Relaxed point defects in ZrSnO4 (Cmmm)

Each is one defect in a periodic cell, named by the atoms that it adds and removes. Nearby atoms may have rearranged, and its site needn't be the most stable one. Unless it was free, the lattice is the bulk crystal's, which may come from another functional.

Sr in place of one Sn atom (O48Sn11SrZr12, charge +1, atomic moments summing to 0.9 μB), loosely relaxed in r2SCAN:
72
Lattice="6.7987 -6.8655 0 6.7987 6.8655 0 6.7987 0 9.6543" pbc="T T T"
O 6.836 -4.79 0.016
O 6.885 -2.138 0.02
O 10.265 -1.3 0.043
O 10.299 1.289 0.013
Zr 10.189 3.281 0.03
O 6.676 4.732 0.002
Zr 6.844 -0.028 0.051
O 1.767 -0.962 0.637
O 8.886 -3.539 1.633
O 4.74 -3.358 1.585
Sn 6.812 -3.445 1.62
O 5.632 -0.089 1.604
O 8.231 0.025 1.628
Sn 10.273 0.019 1.638
O 12.422 0.007 1.587
O 4.715 3.305 1.628
Sn 6.78 3.368 1.631
O 8.851 3.37 1.608
Sr 3.43 0.414 1.748
O 6.853 -2.145 3.218
O 13.616 -2.093 3.184
O 10.316 -1.274 3.224
Zr 6.818 -0.028 3.198
O 10.329 1.349 3.207
O 13.649 2.048 3.205
Zr 10.193 3.561 3.236
Zr 10.194 -3.378 3.286
O 6.777 2.099 3.25
Zr 13.382 -0.028 3.416
O 10.092 5.528 3.429
O 10.136 -5.301 3.7
Sn 6.818 -3.438 4.838
O 5.454 -0.022 4.782
O 8.141 0.01 4.816
Sn 10.151 0.043 4.806
O 14.846 -0.011 4.849
Sn 6.808 3.431 4.844
O 8.855 3.388 4.843
O 11.564 3.438 4.817
O 8.855 -3.269 4.913
O 11.565 -3.282 4.888
Sn 16.961 0.015 4.931
O 12.209 -0.015 4.95
O 10.217 1.385 6.343
O 6.776 -2.113 6.449
O 13.624 -2.102 6.447
O 10.175 -1.279 6.434
Zr 6.766 -0.012 6.351
O 13.606 2.083 6.432
Zr 10.219 3.465 6.424
Zr 10.223 -3.398 6.457
Zr 13.618 -0.026 6.542
O 6.731 2.115 6.457
O 10.19 5.559 6.482
O 10.207 -5.512 6.552
O 8.089 0.056 7.933
Sn 10.164 0.11 7.912
Sn 13.614 -3.422 8.049
O 15.66 -3.342 8.006
O 19.043 -0.03 7.998
Sn 13.595 3.392 8.019
O 11.555 3.491 8.035
O 11.534 -3.319 8.133
O 12.229 -0.076 8.111
O 14.961 0.002 8.075
Sn 16.987 -0.029 8.073
O 15.651 3.436 8.089
O 10.129 1.464 9.334
Zr 6.724 0.02 9.487
Zr 16.983 -3.417 9.628
O 9.715 -1.328 9.581
O 13.611 2.095 9.646

Cu in place of one Sn atom (CuO48Sn11Zr12, charge -3), loosely relaxed in r2SCAN:
72
Lattice="6.7987 -6.8655 0 6.7987 6.8655 0 6.7987 0 9.6543" pbc="T T T"
Zr 3.4 -3.353 0.004
Zr 0.07 0 0.039
Zr 6.73 0 0.036
Zr 3.4 3.356 0.002
O 4.748 -3.453 1.608
Sn 6.799 -3.433 1.608
O 8.85 -3.414 1.607
O 1.309 -0.004 1.608
Cu 3.401 -0.028 1.609
O 5.496 -0.004 1.608
O 8.139 0 1.608
Sn 10.197 -0.001 1.607
O 12.256 0.001 1.608
Sn 6.799 3.432 1.607
O 8.85 3.413 1.608
O 4.747 3.452 1.607
Zr 10.198 -3.516 3.211
O 6.78 -2.118 3.221
O 13.617 -2.118 3.22
O 10.198 -1.335 3.221
Zr 6.729 -0.001 3.18
Zr 13.666 0 3.177
O 10.198 1.33 3.222
O 6.779 2.116 3.22
O 13.618 2.117 3.22
Zr 10.198 3.507 3.213
O 10.198 -5.48 3.347
O 10.198 5.469 3.363
Sn 6.799 -3.434 4.827
O 8.849 -3.4 4.845
O 11.547 -3.4 4.844
Sn 3.399 0.002 4.807
O 8.129 -0.001 4.823
Sn 10.198 -0.002 4.81
O 12.268 -0.001 4.823
O 14.926 0.002 4.849
Sn 6.799 3.431 4.827
O 8.849 3.392 4.846
O 11.547 3.391 4.845
O 5.469 0.002 4.851
O 10.198 -5.54 6.443
Zr 10.198 -3.433 6.435
O 6.799 -2.113 6.434
O 13.597 -2.113 6.433
O 10.198 -1.326 6.428
Zr 6.799 0 6.435
Zr 13.598 0 6.436
O 10.198 1.323 6.428
O 6.799 2.113 6.437
O 13.597 2.113 6.436
Zr 10.198 3.432 6.436
O 10.198 5.542 6.441
O 11.547 -3.466 8.026
Sn 13.598 -3.431 8.042
O 15.647 -3.39 8.024
O 8.128 -0.003 8.02
O 12.269 -0.004 8.019
O 14.928 0 8.047
O 19.067 0 8.048
Sn 13.598 3.433 8.043
O 15.648 3.399 8.026
O 11.548 3.476 8.023
Sn 10.199 -0.003 8.063
Sn 16.997 0.001 8.061
O 10.2 -1.386 9.525
O 10.2 1.397 9.503
O 13.619 -4.748 9.649
O 16.997 -1.331 9.648
O 16.997 1.335 9.649
O 13.577 2.117 9.649
O 13.617 4.748 9.65
O 13.578 -2.117 9.65

Cu in place of one Sn atom (CuO48Sn11Zr12, charge +1), loosely relaxed in r2SCAN:
72
Lattice="6.7987 -6.8655 0 6.7987 6.8655 0 6.7987 0 9.6543" pbc="T T T"
Zr 10.191 -3.438 0.009
Zr 10.191 3.426 0.012
O 3.396 -1.264 0.096
O 3.393 1.263 0.102
O 4.731 -3.452 1.602
Sn 6.792 -3.434 1.599
O 8.852 -3.415 1.599
O 1.403 -0.002 1.597
Cu 3.389 -0.001 1.602
O 5.387 0.001 1.604
O 8.096 -0.001 1.599
Sn 10.191 -0.001 1.598
O 12.287 0 1.601
Sn 6.792 3.432 1.599
O 8.853 3.415 1.6
O 4.731 3.45 1.6
O 10.186 -5.603 3.108
O 10.186 5.601 3.105
Zr 10.19 -3.425 3.188
O 6.785 -2.11 3.208
O 13.598 -2.109 3.208
O 10.191 -1.326 3.208
Zr 6.759 -0.001 3.212
Zr 13.627 0 3.211
O 10.191 1.326 3.204
O 6.785 2.108 3.208
O 13.601 2.107 3.208
Zr 10.191 3.435 3.192
O 8.862 -3.462 4.806
O 11.521 -3.463 4.804
Sn 6.791 -3.434 4.814
Sn 3.392 0 4.792
O 5.44 -0.002 4.826
O 8.122 0.001 4.809
Sn 10.192 0.003 4.824
O 12.263 0.002 4.809
O 14.941 -0.002 4.827
Sn 6.792 3.432 4.815
O 8.861 3.457 4.807
O 11.522 3.456 4.806
O 10.191 -5.541 6.418
Zr 10.191 -3.433 6.428
O 6.795 -2.112 6.426
O 13.587 -2.112 6.426
O 10.191 -1.323 6.438
Zr 6.792 -0.001 6.426
Zr 13.591 0 6.429
O 10.191 1.32 6.443
O 6.789 2.111 6.428
O 13.594 2.111 6.428
Zr 10.191 3.432 6.428
O 10.191 5.542 6.413
O 15.659 -3.458 8.049
O 11.521 -3.403 8.05
Sn 13.591 -3.432 8.039
O 8.142 0.001 8.029
O 12.237 0.003 8.028
O 14.918 -0.003 8.047
Sn 16.988 -0.004 8.029
O 19.06 -0.003 8.045
O 11.522 3.405 8.049
Sn 13.59 3.433 8.04
Sn 10.189 -0.002 8.068
O 15.66 3.462 8.051
O 13.598 -4.758 9.645
O 13.58 -2.108 9.646
O 16.992 -1.328 9.648
Zr 6.823 0 9.642
Zr 13.552 -0.001 9.644
O 16.991 1.326 9.644
O 13.582 2.108 9.646
O 13.599 4.757 9.645

Cu in place of one Sn atom (CuO96Sn23Zr24, charge -1, atomic moments summing to 1.9 μB), relaxed in r2SCAN:
144
Lattice="-13.5973 0 0 -6.7987 -6.8655 9.6543 -6.7987 6.8655 9.6543" pbc="T T T"
Zr -13.539 0 0.025
Zr -6.858 0 0.025
O -12.224 0 1.609
Cu -10.199 0 1.61
O -8.173 0 1.609
O -5.475 0 1.609
Sn -3.4 0 1.609
O -1.324 0 1.609
O -13.595 -2.115 3.218
O -6.801 -2.115 3.218
O -10.199 -1.311 3.187
O -3.4 -1.327 3.215
Zr -13.539 0 3.194
Zr -6.857 0 3.193
O -10.199 1.312 3.189
O -3.399 1.327 3.215
O -13.596 2.116 3.218
O -6.801 2.116 3.218
O -15.662 -3.435 4.83
Sn -13.599 -3.434 4.827
O -11.537 -3.429 4.827
O -8.859 -3.429 4.827
Sn -6.797 -3.434 4.827
O -4.734 -3.435 4.83
O -14.931 0 4.81
O -12.263 0 4.841
Sn -10.198 0 4.777
O -8.133 0 4.841
O -5.465 0 4.811
Sn -3.399 0 4.826
O -15.662 3.435 4.83
Sn -13.599 3.434 4.827
O -11.537 3.43 4.828
O -8.859 3.43 4.828
Sn -6.797 3.434 4.827
O -4.734 3.435 4.829
Zr -16.997 -3.436 6.444
Zr -10.198 -3.429 6.429
O -13.603 -2.11 6.436
O -6.792 -2.11 6.436
O -16.997 -1.323 6.439
O -10.198 -1.323 6.417
Zr -13.615 0 6.424
Zr -6.781 0 6.424
O -16.997 1.323 6.439
O -10.198 1.324 6.418
O -13.603 2.111 6.436
O -6.793 2.111 6.436
Zr -16.997 3.436 6.444
Zr -10.198 3.43 6.429
O -18.336 -3.437 8.045
O -15.658 -3.437 8.046
Sn -13.596 -3.432 8.045
O -11.533 -3.43 8.043
O -8.863 -3.43 8.043
Sn -6.8 -3.432 8.045
O -19.061 0 8.048
O -14.932 0 8.048
O -12.262 0 8.035
Sn -10.198 0 8.026
O -8.134 0 8.034
O -18.336 3.436 8.045
O -15.658 3.436 8.045
Sn -13.596 3.432 8.045
O -11.533 3.431 8.043
O -8.863 3.431 8.043
Sn -6.8 3.432 8.045
Sn -16.997 0 8.059
O -10.198 -1.322 9.648
Zr -13.593 0 9.65
Zr -6.803 0 9.65
O -10.198 1.322 9.648
O -16.997 -5.555 9.686
O -10.198 -5.539 9.658
O -20.394 -4.75 9.654
O -13.6 -4.75 9.654
Zr -16.997 -3.482 9.666
Zr -10.198 -3.431 9.652
O -13.586 -2.107 9.652
O -6.81 -2.107 9.652
O -16.997 -1.33 9.656
O -16.997 1.33 9.656
O -13.587 2.107 9.652
O -6.81 2.107 9.652
Zr -10.198 3.431 9.651
Zr -16.997 3.481 9.665
O -20.394 4.75 9.654
O -13.599 4.75 9.654
O -10.198 5.539 9.657
O -16.997 5.554 9.684
Sn -20.397 -3.429 11.264
O -18.339 -3.414 11.264
O -15.654 -3.414 11.264
Sn -13.597 -3.429 11.264
O -11.532 -3.428 11.263
O -8.864 -3.428 11.264
O -19.071 0 11.264
Sn -16.997 0 11.263
O -14.923 0 11.263
O -12.258 0 11.264
Sn -10.198 0 11.264
O -8.139 0 11.263
Sn -20.397 3.429 11.264
O -18.339 3.414 11.263
O -15.654 3.414 11.263
Sn -13.597 3.429 11.264
O -11.532 3.428 11.263
O -8.864 3.428 11.264
Zr -16.997 -3.481 12.861
Zr -10.198 -3.431 12.875
O -20.407 -2.107 12.875
O -13.586 -2.107 12.875
O -16.997 -1.33 12.871
O -10.198 -1.322 12.879
Zr -20.401 0 12.877
Zr -13.593 0 12.877
O -16.997 1.33 12.871
O -10.198 1.322 12.88
O -20.407 2.107 12.875
O -13.587 2.107 12.875
Zr -10.198 3.431 12.875
Zr -16.997 3.481 12.861
Sn -23.795 0 14.501
O -21.731 0 14.493
O -19.062 0 14.479
Sn -16.997 0.001 14.468
O -14.932 0 14.479
O -12.263 0 14.493
O -20.39 -2.11 16.092
O -13.603 -2.11 16.092
O -23.796 -1.324 16.11
O -16.997 -1.323 16.087
Zr -20.379 0 16.104
Zr -13.615 0 16.103
O -23.795 1.323 16.11
O -16.997 1.323 16.088
O -20.39 2.111 16.091
O -13.604 2.111 16.091
O -25.861 0 17.687
O -21.731 0 17.686
O -19.062 0 17.717
Sn -16.997 0 17.701
O -14.931 0 17.716
Sn -23.796 0 17.751

Cu in place of one Sn atom (CuO96Sn23Zr24, charge -2, atomic moments summing to 1 μB), loosely relaxed in r2SCAN:
144
Lattice="-13.5973 0 0 -6.7987 -6.8655 9.6543 -6.7987 6.8655 9.6543" pbc="T T T"
Zr -13.523 0.002 0.029
Zr -6.874 0.002 0.029
O -12.24 0.001 1.609
Cu -10.199 0.003 1.609
O -8.157 0.001 1.609
O -5.473 0 1.609
Sn -3.4 0 1.609
O -1.326 0 1.609
O -13.583 -2.115 3.223
O -6.813 -2.115 3.223
O -3.4 -1.324 3.214
Zr -13.523 -0.002 3.19
Zr -6.873 -0.002 3.189
O -10.198 1.305 3.234
O -3.399 1.33 3.214
O -13.592 2.112 3.217
O -6.805 2.112 3.217
O -10.198 -1.417 3.38
O -15.66 -3.422 4.82
O -4.737 -3.422 4.82
O -14.933 0.004 4.811
Sn -10.198 -0.009 4.803
O -5.464 0.004 4.811
Sn -3.4 0.006 4.826
O -15.661 3.434 4.827
Sn -13.596 3.429 4.826
O -11.537 3.43 4.83
O -8.86 3.43 4.83
Sn -6.801 3.429 4.826
O -4.736 3.434 4.827
O -12.271 0.014 4.851
O -8.126 0.014 4.851
Zr -16.997 -3.421 6.445
Zr -10.198 -3.444 6.427
O -13.585 -2.108 6.432
O -6.811 -2.108 6.432
O -16.997 -1.304 6.436
O -10.198 -1.337 6.448
Zr -13.619 0 6.42
Zr -6.777 0 6.42
O -16.997 1.33 6.441
O -10.198 1.32 6.435
O -13.604 2.112 6.44
O -6.793 2.112 6.44
Zr -16.997 3.44 6.45
Zr -10.198 3.425 6.423
O -18.343 -3.372 8.02
O -15.65 -3.372 8.02
Sn -13.599 -3.428 8.044
Sn -6.797 -3.428 8.044
O -12.264 0 8.042
Sn -10.198 -0.007 8.033
O -8.132 0 8.042
O -18.335 3.436 8.042
O -15.658 3.436 8.043
Sn -13.599 3.436 8.047
O -11.534 3.431 8.045
O -8.862 3.431 8.045
Sn -6.797 3.436 8.047
O -11.535 -3.444 8.052
O -8.861 -3.444 8.052
O -19.064 0.007 8.052
Sn -16.997 0.015 8.069
O -14.929 0.007 8.052
O -16.997 -5.448 9.492
O -20.382 -4.751 9.649
O -13.612 -4.751 9.649
Zr -16.997 -3.486 9.649
O -10.198 1.32 9.65
O -16.997 5.563 9.639
O -10.198 -5.542 9.658
Zr -10.198 -3.44 9.654
O -13.581 -2.106 9.657
O -6.815 -2.106 9.657
O -16.997 -1.313 9.655
O -10.198 -1.326 9.655
Zr -13.596 0.002 9.654
Zr -6.8 0.002 9.654
O -16.997 1.351 9.661
O -13.585 2.11 9.655
O -6.811 2.11 9.655
Zr -10.198 3.433 9.651
Zr -16.997 3.527 9.674
O -20.39 4.754 9.655
O -13.604 4.754 9.655
O -10.198 5.535 9.658
Sn -20.392 -3.436 11.262
O -18.339 -3.425 11.262
O -15.655 -3.425 11.262
Sn -13.602 -3.436 11.262
O -11.536 -3.434 11.265
O -8.861 -3.434 11.265
O -19.073 0 11.264
Sn -16.997 0.001 11.263
O -14.92 0 11.263
O -12.253 0 11.263
Sn -10.198 0 11.263
O -8.143 0 11.263
Sn -20.392 3.435 11.265
O -18.339 3.425 11.264
O -15.655 3.425 11.265
Sn -13.602 3.435 11.265
O -11.536 3.434 11.261
O -8.861 3.434 11.261
Zr -16.997 -3.524 12.852
Zr -10.198 -3.434 12.875
O -20.408 -2.11 12.872
O -13.585 -2.11 12.872
O -16.997 -1.35 12.865
O -10.198 -1.321 12.877
Zr -20.398 -0.002 12.873
Zr -13.596 -0.002 12.873
O -16.997 1.314 12.872
O -10.198 1.326 12.872
O -20.412 2.106 12.87
O -13.582 2.106 12.87
Zr -10.198 3.439 12.872
Zr -16.997 3.487 12.877
Sn -23.796 0.007 14.494
O -21.729 0 14.485
O -19.064 -0.007 14.475
Sn -16.997 -0.014 14.457
O -14.929 -0.007 14.475
O -12.264 -0.001 14.485
Sn -20.395 3.428 14.482
O -18.343 3.372 14.507
O -15.65 3.372 14.507
Sn -13.599 3.428 14.482
O -20.39 -2.113 16.087
O -13.603 -2.113 16.087
O -23.796 -1.32 16.092
O -16.997 -1.331 16.085
Zr -20.375 0 16.107
Zr -13.619 0 16.107
O -23.795 1.336 16.079
O -16.997 1.304 16.091
O -20.408 2.108 16.095
O -13.586 2.108 16.095
O -25.868 -0.014 17.676
Sn -23.796 0.009 17.723
O -21.723 -0.014 17.676
O -19.061 -0.004 17.716
Sn -16.997 -0.006 17.701
O -14.933 -0.004 17.716

Cu in place of one Sn atom (CuO96Sn23Zr24, atomic moments summing to 2.8 μB), relaxed in r2SCAN:
144
Lattice="-13.5973 0 0 -6.7987 -6.8655 9.6543 -6.7987 6.8655 9.6543" pbc="T T T"
Zr -13.547 0 0.022
Zr -6.85 0 0.022
O -12.216 -0.001 1.609
Cu -10.199 0 1.61
O -8.181 0.001 1.609
O -5.477 0 1.609
Sn -3.4 0 1.609
O -1.322 0 1.609
O -13.594 -2.113 3.217
O -6.802 -2.113 3.217
O -10.198 -1.307 3.181
O -3.4 -1.326 3.215
Zr -13.547 0 3.197
Zr -6.85 0 3.197
O -10.199 1.308 3.183
O -3.4 1.326 3.215
O -13.594 2.113 3.217
O -6.802 2.113 3.217
O -15.661 -3.435 4.83
Sn -13.6 -3.433 4.827
O -11.536 -3.423 4.824
O -8.86 -3.424 4.824
Sn -6.797 -3.433 4.827
O -4.735 -3.434 4.83
O -14.93 0 4.811
O -12.259 -0.001 4.837
Sn -10.198 0.001 4.785
O -8.137 0 4.837
O -5.467 0 4.811
Sn -3.399 0 4.825
O -15.661 3.434 4.83
Sn -13.599 3.433 4.827
O -11.536 3.425 4.824
O -8.86 3.424 4.824
Sn -6.797 3.433 4.827
O -4.735 3.435 4.829
Zr -16.997 -3.436 6.441
Zr -10.198 -3.429 6.432
O -13.604 -2.11 6.436
O -6.792 -2.11 6.436
O -16.997 -1.325 6.439
O -10.198 -1.322 6.418
Zr -13.614 0 6.428
Zr -6.782 0 6.428
O -16.997 1.324 6.439
O -10.198 1.323 6.419
O -13.603 2.11 6.436
O -6.793 2.11 6.436
Zr -16.997 3.436 6.441
Zr -10.198 3.43 6.432
O -18.334 -3.441 8.049
O -15.659 -3.442 8.049
Sn -13.595 -3.432 8.046
O -11.533 -3.43 8.043
O -8.863 -3.431 8.043
Sn -6.801 -3.432 8.046
O -19.06 0 8.048
O -14.934 0 8.048
O -12.262 0 8.035
Sn -10.198 0 8.031
O -8.134 0 8.035
O -18.334 3.441 8.049
O -15.659 3.441 8.049
Sn -13.596 3.432 8.046
O -11.533 3.431 8.043
O -8.863 3.431 8.043
Sn -6.801 3.432 8.046
Sn -16.997 0 8.055
O -10.198 -1.322 9.649
O -10.198 1.322 9.649
O -16.997 -5.558 9.692
O -10.198 -5.539 9.658
O -20.393 -4.753 9.656
O -13.601 -4.753 9.656
Zr -16.997 -3.467 9.665
Zr -10.198 -3.43 9.653
O -13.591 -2.109 9.653
O -6.806 -2.109 9.653
O -16.997 -1.33 9.656
Zr -13.592 0 9.651
Zr -6.804 0 9.651
O -16.997 1.33 9.656
O -13.59 2.109 9.653
O -6.806 2.109 9.653
Zr -10.198 3.43 9.653
Zr -16.997 3.467 9.664
O -20.393 4.753 9.656
O -13.601 4.753 9.656
O -10.198 5.54 9.658
O -16.997 5.558 9.691
Sn -20.399 -3.429 11.264
O -18.338 -3.419 11.264
O -15.655 -3.419 11.264
Sn -13.594 -3.43 11.264
O -11.533 -3.429 11.263
O -8.863 -3.429 11.264
O -19.067 0 11.264
Sn -16.997 0 11.263
O -14.926 0 11.263
O -12.259 0 11.264
Sn -10.198 0 11.264
O -8.138 0 11.263
Sn -20.399 3.43 11.263
O -18.339 3.42 11.264
O -15.655 3.419 11.264
Sn -13.594 3.43 11.263
O -11.533 3.43 11.263
O -8.863 3.429 11.264
Zr -16.997 -3.466 12.863
Zr -10.198 -3.43 12.874
O -20.403 -2.108 12.874
O -13.59 -2.109 12.874
O -16.997 -1.33 12.871
O -10.198 -1.322 12.878
Zr -20.402 0 12.876
Zr -13.592 0 12.876
O -16.997 1.33 12.871
O -10.198 1.322 12.878
O -20.403 2.109 12.874
O -13.59 2.109 12.874
Zr -10.198 3.43 12.874
Zr -16.997 3.466 12.862
Sn -23.795 0 14.497
O -21.731 0.001 14.492
O -19.06 0 14.479
Sn -16.997 0 14.472
O -14.933 0 14.479
O -12.262 0 14.492
O -20.39 -2.11 16.092
O -13.604 -2.11 16.092
O -23.795 -1.323 16.109
O -16.997 -1.324 16.088
Zr -20.379 0 16.099
Zr -13.614 0 16.099
O -23.796 1.322 16.109
O -16.997 1.325 16.088
O -20.389 2.11 16.091
O -13.604 2.11 16.091
O -25.857 0 17.691
Sn -23.796 -0.001 17.743
O -21.734 0.001 17.69
O -19.064 0 17.716
Sn -16.997 0 17.702
O -14.93 0 17.716
